Relaxed crystal structures

Ge3MoN4 (R-3m), relaxed in r2SCAN:
{"group": "R-3m", "cell": {"a": 3.036, "c": 37.077}, "sites": [["Ge", "3a", 0, 0, 0], ["Ge", "6c", 0, 0, 0.248], ["Mo", "3b", 0, 0, 0.5], ["N", "6c", 0, 0, 0.0665], ["N", "6c", 0, 0, 0.1994]]}

Ge3MoN4 (P-6m2), relaxed in r2SCAN:
{"group": "P-6m2", "cell": {"a": 2.98, "c": 14.907}, "sites": [["Mo", "1a", 0, 0, 0], ["N", "2h", "1/3", "2/3", 0.0816], ["Ge", "2h", "1/3", "2/3", 0.206], ["N", "2i", "2/3", "1/3", 0.2465], ["Ge", "1f", "2/3", "1/3", 0.5]]}

Ge2MoN4 (P63/mmc), no spin, relaxed in r2SCAN:
{"group": "P6_3/mmc", "cell": {"a": 3.001, "c": 20.562}, "sites": [["Mo", "2b", 0, 0, 0.25], ["N", "4f", "1/3", "2/3", 0.3089], ["Ge", "4f", "1/3", "2/3", 0.3991], ["N", "4f", "2/3", "1/3", 0.4277]]}

Ge3MoN4 (P63), relaxed in r2SCAN:
{"group": "P6_3", "cell": {"a": 8.285, "c": 5.131}, "sites": [["Mo", "2b", "1/3", "2/3", 0], ["N", "2b", "1/3", "2/3", 0.3717], ["Ge", "6c", 0.5803, 0.6787, 0.5217], ["N", "6c", 0.4583, 0.5562, 0.8552]]}

Ge3MoN4 (R3m), relaxed in r2SCAN:
{"group": "R3m", "cell": {"a": 2.985, "c": 39.169}, "sites": [["Mo", "3a", 0, 0, 0], ["N", "3a", 0, 0, 0.3642], ["N", "3a", 0, 0, 0.3023], ["Ge", "3a", 0, 0, 0.2549], ["N", "3a", 0, 0, 0.5729], ["Ge", "3a", 0, 0, 0.4128], ["Ge", "3a", 0, 0, 0.4773], ["N", "3a", 0, 0, 0.8276]]}

GeN (P63/mmc), no spin, relaxed in r2SCAN:
{"group": "P6_3/mmc", "cell": {"a": 3.056, "c": 13.399}, "sites": [["Ge", "4f", "1/3", "2/3", 0.3446], ["N", "4f", "2/3", "1/3", 0.391]]}

Ge3MoN4 (P-3m1), relaxed in r2SCAN:
{"group": "P-3m1", "cell": {"a": 2.992, "c": 130.75}, "sites": [["Mo", "2c", 0, 0, 0.0394], ["Mo", "2c", 0, 0, 0.1182], ["Mo", "2c", 0, 0, 0.1971], ["Mo", "2c", 0, 0, 0.2759], ["Mo", "2c", 0, 0, 0.3547], ["N", "2d", "1/3", "2/3", 0.0301], ["N", "2d", "1/3", "2/3", 0.0487], ["Ge", "2d", "1/3", "2/3", 0.016], ["Ge", "2d", "1/3", "2/3", 0.0629], ["N", "2d", "2/3", "1/3", 0.0114], ["N", "2d", "2/3", "1/3", 0.0674], ["N", "2d", "2/3", "1/3", 0.109], ["N", "2d", "2/3", "1/3", 0.1275], ["Ge", "2d", "2/3", "1/3", 0.0948], ["Ge", "2d", "2/3", "1/3", 0.1417], ["N", "2d", "1/3", "2/3", 0.0902], ["N", "2d", "1/3", "2/3", 0.1463], ["N", "2d", "1/3", "2/3", 0.1878], ["N", "2d", "1/3", "2/3", 0.2064], ["Ge", "2d", "1/3", "2/3", 0.1736], ["Ge", "2d", "1/3", "2/3", 0.2205], ["N", "2d", "2/3", "1/3", 0.1691], ["N", "2d", "2/3", "1/3", 0.2251], ["N", "2d", "2/3", "1/3", 0.2666], ["N", "2d", "2/3", "1/3", 0.2852], ["Ge", "2d", "2/3", "1/3", 0.2524], ["Ge", "2d", "2/3", "1/3", 0.2993], ["N", "2d", "1/3", "2/3", 0.2479], ["N", "2d", "1/3", "2/3", 0.3039], ["N", "2d", "1/3", "2/3", 0.3454], ["N", "2d", "1/3", "2/3", 0.364], ["Ge", "2d", "1/3", "2/3", 0.3312], ["Ge", "2d", "1/3", "2/3", 0.3781], ["N", "2d", "2/3", "1/3", 0.3267], ["N", "2d", "2/3", "1/3", 0.3827], ["Ge", "2c", 0, 0, 0.4102], ["Ge", "2c", 0, 0, 0.4299], ["Ge", "2c", 0, 0, 0.4499], ["Ge", "2c", 0, 0, 0.4696], ["Ge", "2c", 0, 0, 0.4899]]}

Ge3MoN4 (Pmc21), relaxed in r2SCAN:
{"group": "Pmc2_1", "cell": {"a": 65.01, "b": 2.994, "c": 5.211}, "sites": [["Mo", "2a", 0, 0.25, 0], ["N", "4c", 0.0186, 0.25, 0.3332], ["Ge", "4c", 0.0472, 0.25, 0.3326], ["N", "4c", 0.0562, 0.25, 0.6654], ["Mo", "4c", 0.1581, 0.25, -0.0011], ["N", "4c", 0.1395, 0.25, 0.6657], ["N", "4c", 0.1768, 0.25, 0.6657], ["Ge", "4c", 0.111, 0.25, 0.6663], ["Ge", "4c", 0.2053, 0.25, 0.6663], ["N", "4c", 0.1019, 0.25, 0.3335], ["N", "4c", 0.2144, 0.25, 0.3335], ["Mo", "4c", 0.3163, 0.25, -0.0002], ["N", "4c", 0.2977, 0.25, 0.333], ["N", "4c", 0.3349, 0.25, 0.333], ["Ge", "4c", 0.2691, 0.25, 0.3324], ["Ge", "4c", 0.3634, 0.25, 0.3324], ["N", "4c", 0.2601, 0.25, 0.6652], ["N", "4c", 0.3726, 0.2501, 0.6652], ["Ge", "4c", 0.4279, -0.0211, -0.0197], ["Ge", "4c", 0.4627, 0.4669, -0.0204], ["Ge", "2b", 0.5, 0.0342, -0.0205]]}

Ge3MoN4 (P-1), relaxed in r2SCAN:
{"group": "P-1", "cell": {"a": 6.003, "b": 5.207, "c": 28.831, "alpha": 91.69, "beta": 90.12, "gamma": 89.9}, "sites": [["Mo", "2i", 0.0017, 0.0293, 0.1783], ["Mo", "2i", 0.5017, 0.0293, 0.1783], ["Mo", "2i", 0.2517, 0.5293, 0.1783], ["Mo", "2i", 0.7517, 0.5294, 0.1783], ["N", "2i", 0.0013, 0.3557, 0.1363], ["N", "2i", 0.5013, 0.3557, 0.1363], ["N", "2i", 0.2513, 0.8558, 0.1363], ["N", "2i", 0.7513, 0.8558, 0.1363], ["N", "2i", 0.0022, 0.3697, 0.2202], ["N", "2i", 0.5022, 0.3694, 0.2203], ["N", "2i", 0.2521, 0.8694, 0.2203], ["N", "2i", 0.7522, 0.8694, 0.2203], ["Ge", "2i", 0.0008, 0.345, 0.0719], ["Ge", "2i", 0.5008, 0.345, 0.0719], ["Ge", "2i", 0.2508, 0.845, 0.0719], ["Ge", "2i", 0.7508, 0.845, 0.0719], ["Ge", "2i", 0.003, 0.3801, 0.2846], ["Ge", "2i", 0.5031, 0.3796, 0.2847], ["Ge", "2i", 0.253, 0.8797, 0.2847], ["Ge", "2i", 0.7531, 0.8798, 0.2847], ["N", "2i", 0.0008, 0.6748, 0.0515], ["N", "2i", 0.5008, 0.6748, 0.0515], ["N", "2i", 0.2508, 0.1748, 0.0515], ["N", "2i", 0.7508, 0.1748, 0.0515], ["N", "2i", 0.0034, 0.7163, 0.3053], ["N", "2i", 0.5034, 0.7161, 0.3051], ["N", "2i", 0.2532, 0.2164, 0.3051], ["N", "2i", 0.7537, 0.2165, 0.3051], ["Ge", "2i", 0.2102, 0.0924, 0.5335], ["Ge", "2i", 0.6588, 0.5893, 0.5208], ["Ge", "2i", 0.527, 0.9172, 0.5798], ["Ge", "2i", 0.8134, 0.1805, 0.5426]]}

Ge3MoN4 (C2), relaxed in r2SCAN:
{"group": "C2", "cell": {"a": 9.016, "b": 5.19, "c": 41.824, "beta": 95.98}, "sites": [["Mo", "2a", 0, 0, 0], ["Mo", "4c", 0.3333, 0, 0], ["N", "4c", 0.0141, 0.3334, 0.0291], ["N", "4c", 0.3474, 0.3334, 0.0291], ["N", "4c", 0.6807, 0.3334, 0.0291], ["Ge", "4c", 0.0356, 0.3338, 0.0737], ["Ge", "4c", 0.3689, 0.3338, 0.0737], ["Ge", "4c", 0.7023, 0.3338, 0.0737], ["N", "4c", 0.0425, 0.6675, 0.0879], ["N", "4c", 0.3758, 0.6675, 0.0879], ["N", "4c", 0.7091, 0.6675, 0.0879], ["N", "4c", 0.0769, 0.3331, 0.1593], ["N", "4c", 0.4103, 0.3331, 0.1593], ["N", "4c", 0.7436, 0.3331, 0.1593], ["Ge", "4c", 0.0838, 0.6668, 0.1735], ["Ge", "4c", 0.4171, 0.6668, 0.1735], ["Ge", "4c", 0.7504, 0.6668, 0.1735], ["N", "4c", 0.1053, 0.6672, 0.2181], ["N", "4c", 0.4386, 0.6672, 0.2181], ["N", "4c", 0.772, 0.6672, 0.2181], ["Mo", "4c", 0.1194, 0.0007, 0.2472], ["Mo", "4c", 0.4527, 0.0007, 0.2472], ["Mo", "4c", 0.786, 0.0006, 0.2472], ["N", "4c", 0.1334, 0.6672, 0.2763], ["N", "4c", 0.4668, 0.6673, 0.2763], ["N", "4c", 0.8002, 0.6672, 0.2764], ["Ge", "4c", 0.1549, 0.6668, 0.3209], ["Ge", "4c", 0.4883, 0.6669, 0.3209], ["Ge", "4c", 0.8217, 0.6668, 0.321], ["N", "4c", 0.1618, 0.3332, 0.3351], ["N", "4c", 0.4953, 0.3334, 0.3352], ["N", "4c", 0.8285, 0.3328, 0.3352], ["Ge", "2b", 0, 0.0815, 0.5], ["Ge", "4c", 0.1478, 0.2447, 0.5479], ["Ge", "4c", 0.899, 0.9182, 0.548], ["Ge", "4c", 0.0399, 0.5813, 0.5823], ["Ge", "4c", 0.2861, 0.8314, 0.5745]]}

Ge3MoN4 (Pmc21), relaxed in r2SCAN+rVV10:
{"group": "Pmc2_1", "cell": {"a": 63.51, "b": 2.99, "c": 5.202}, "sites": [["Mo", "2a", 0, 0.25, 0], ["N", "4c", 0.0191, 0.25, 0.3332], ["Ge", "4c", 0.0482, 0.25, 0.3326], ["N", "4c", 0.0575, 0.25, 0.6654], ["Mo", "4c", 0.1584, 0.25, -0.0008], ["N", "4c", 0.1394, 0.25, 0.666], ["N", "4c", 0.1775, 0.25, 0.666], ["Ge", "4c", 0.1102, 0.25, 0.6666], ["Ge", "4c", 0.2066, 0.25, 0.6666], ["N", "4c", 0.1009, 0.25, 0.3338], ["N", "4c", 0.2159, 0.25, 0.3338], ["Mo", "4c", 0.3168, 0.25, 0], ["N", "4c", 0.2978, 0.25, 0.3332], ["N", "4c", 0.3359, 0.25, 0.3332], ["Ge", "4c", 0.2686, 0.25, 0.3326], ["Ge", "4c", 0.365, 0.25, 0.3326], ["N", "4c", 0.2594, 0.25, 0.6654], ["N", "4c", 0.3744, 0.25, 0.6654], ["Ge", "4c", 0.4264, 0.0262, 0.122], ["Ge", "4c", 0.4619, 0.5417, 0.1223], ["Ge", "2b", 0.5, -0.0357, 0.1222]]}

Ge3MoN4 (P-1), relaxed in r2SCAN+rVV10:
{"group": "P-1", "cell": {"a": 5.993, "b": 5.197, "c": 27.855, "alpha": 91.84, "beta": 90.48, "gamma": 89.94}, "sites": [["Mo", "2i", 0.0069, 0.0313, 0.1807], ["Mo", "2i", 0.5069, 0.0312, 0.1807], ["Mo", "2i", 0.2569, 0.5313, 0.1806], ["Mo", "2i", 0.7569, 0.5313, 0.1806], ["N", "2i", 0.0052, 0.3571, 0.1371], ["N", "2i", 0.5052, 0.357, 0.1372], ["N", "2i", 0.2552, 0.8571, 0.1372], ["N", "2i", 0.7552, 0.8571, 0.1372], ["N", "2i", 0.0086, 0.3725, 0.224], ["N", "2i", 0.5086, 0.3719, 0.2241], ["N", "2i", 0.2585, 0.8718, 0.2242], ["N", "2i", 0.7587, 0.8719, 0.2242], ["Ge", "2i", 0.0028, 0.3454, 0.0706], ["Ge", "2i", 0.5028, 0.3454, 0.0706], ["Ge", "2i", 0.2528, 0.8455, 0.0707], ["Ge", "2i", 0.7528, 0.8455, 0.0707], ["Ge", "2i", 0.0112, 0.3838, 0.2905], ["Ge", "2i", 0.5114, 0.383, 0.2906], ["Ge", "2i", 0.2611, 0.883, 0.2907], ["Ge", "2i", 0.7614, 0.8833, 0.2908], ["N", "2i", 0.0021, 0.675, 0.0496], ["N", "2i", 0.5021, 0.675, 0.0496], ["N", "2i", 0.2521, 0.175, 0.0496], ["N", "2i", 0.7521, 0.175, 0.0496], ["N", "2i", 0.0122, 0.7201, 0.3122], ["N", "2i", 0.5122, 0.7196, 0.3119], ["N", "2i", 0.2617, 0.2203, 0.3117], ["N", "2i", 0.7627, 0.2204, 0.3118], ["Ge", "2i", 0.2055, 0.0965, 0.5342], ["Ge", "2i", 0.6624, 0.5834, 0.5212], ["Ge", "2i", 0.519, 0.9071, 0.582], ["Ge", "2i", 0.808, 0.1733, 0.5459]]}

Ge3MoN4 (Pnc2), relaxed in r2SCAN:
{"group": "Pnc2", "cell": {"a": 53.725, "b": 2.991, "c": 5.208}, "sites": [["Ge", "4c", 0.024, 0.2995, 0.0001], ["Ge", "4c", 0.0659, 0.7716, 0], ["Ge", "4c", 0.1445, 0.5, 0.7336], ["Ge", "4c", 0.2586, 0, 0.2336], ["Ge", "4c", 0.3384, 0, 0.5642], ["Ge", "4c", 0.4526, 0, 0.5642], ["Mo", "4c", 0.2016, 0, -0.0989], ["Mo", "4c", 0.3955, 0, 0.2317], ["N", "4c", 0.1334, 0, 0.5664], ["N", "4c", 0.179, 0.5, 0.7343], ["N", "4c", 0.2241, 0.5, 0.7343], ["N", "4c", 0.2697, 0, 0.5664], ["N", "4c", 0.3274, 0, 0.897], ["N", "4c", 0.373, 0, 0.5649], ["N", "4c", 0.4181, 0, 0.5649], ["N", "4c", 0.4636, 0, 0.8969]]}
